Relaxed structures: Fd-3m Ca2Ta2O7(100) on F-43m BN(110)

1 cell of Ca2Ta2O7(100) on 6 of BN(110), with [01-1] along [001]; the film is strained by +4.0% and −1.9% in the plane and −0.7% along its normal. The learned potential PET-MAD placed the film on the substrate, for up to three pairs of terminations. DFT then relaxed up to 6 Å on each side of the interface, with the rest of the substrate held and the rest of the film rigid, and the same atoms of each slab alone.

The strained slab of Fd-3m Ca2Ta2O7(100) alone (14 Ca, 49 O and 14 Ta atoms), relaxed in r2SCAN+rVV10:
77
Lattice="0 7.2211 0 -7.6592 0 0 0 0 34.56" pbc="T T F"
O -1.629 0.982 6.965
Ca -1.504 6.121 8.283
Ta -1.68 2.112 8.367
O -3.35 2.519 8.909
O -0.489 3.59 8.908
O -5.962 1.008 9.422
O -3.157 5.83 9.471
O -1.276 0.822 9.63
O -7.419 5.862 9.947
Ca -3.806 0.522 10.445
Ta -7.177 0.49 10.615
Ta -7.55 4.097 10.712
Ca -3.684 4.089 10.695
O -7.412 2.296 11.406
O -5.93 4.463 11.738
O -1.366 4.377 11.785
O -5.869 0.027 11.969
O -3.606 2.206 11.975
O -1.11 7.199 12.052
O -3.623 5.788 12.563
Ca -1.672 2.136 13.185
Ta -1.798 5.873 13.157
Ca -5.467 2.159 13.251
Ta -5.59 5.786 13.262
O -7.415 5.778 13.886
O -7.414 2.168 14.467
O -5.039 4.377 14.506
O -2.131 4.377 14.506
O -5.039 7.18 14.505
O -2.131 7.18 14.505
O -3.586 2.168 15.074
Ca -7.415 0.362 15.795
Ta -3.586 0.362 15.794
Ca -7.415 3.974 15.795
Ta -3.586 3.973 15.795
O -3.585 5.778 16.517
O -5.04 0.766 17.083
O -2.131 0.766 17.083
O -5.04 3.57 17.083
O -2.13 3.57 17.083
O -7.414 5.778 17.125
O -7.415 2.167 17.701
Ta -5.5 2.167 18.38
Ta -1.67 2.168 18.38
Ca -5.5 5.778 18.382
Ca -1.671 5.778 18.381
O -3.585 2.168 19.059
O -3.585 5.778 19.64
O -5.961 0.766 19.678
O -1.21 0.767 19.678
O -5.961 3.57 19.678
O -1.21 3.569 19.678
O -7.416 5.778 20.246
Ta -7.392 0.374 20.939
Ca -3.636 0.399 20.92
Ca -3.617 3.95 20.942
Ta -7.295 3.978 20.997
O -7.469 2.163 21.641
O -3.65 2.163 22.215
O -5.963 7.192 22.204
O -1.286 0.017 22.336
O -1.317 4.297 22.259
O -5.964 4.398 22.254
O -3.556 5.759 23.049
Ca -1.688 2.131 23.423
Ta -1.607 5.704 23.408
Ca -5.462 2.194 23.676
Ta -5.49 6.015 23.702
O -7.459 5.822 24.105
O -7.526 2.586 24.58
O -5.126 0.153 24.773
O -3.236 2.468 25.113
O -5.272 4.538 25.099
O -1.995 5.158 25.272
Ta -3.537 4.094 25.837
Ca -7.468 4.2 25.807
O -3.588 3.944 27.583
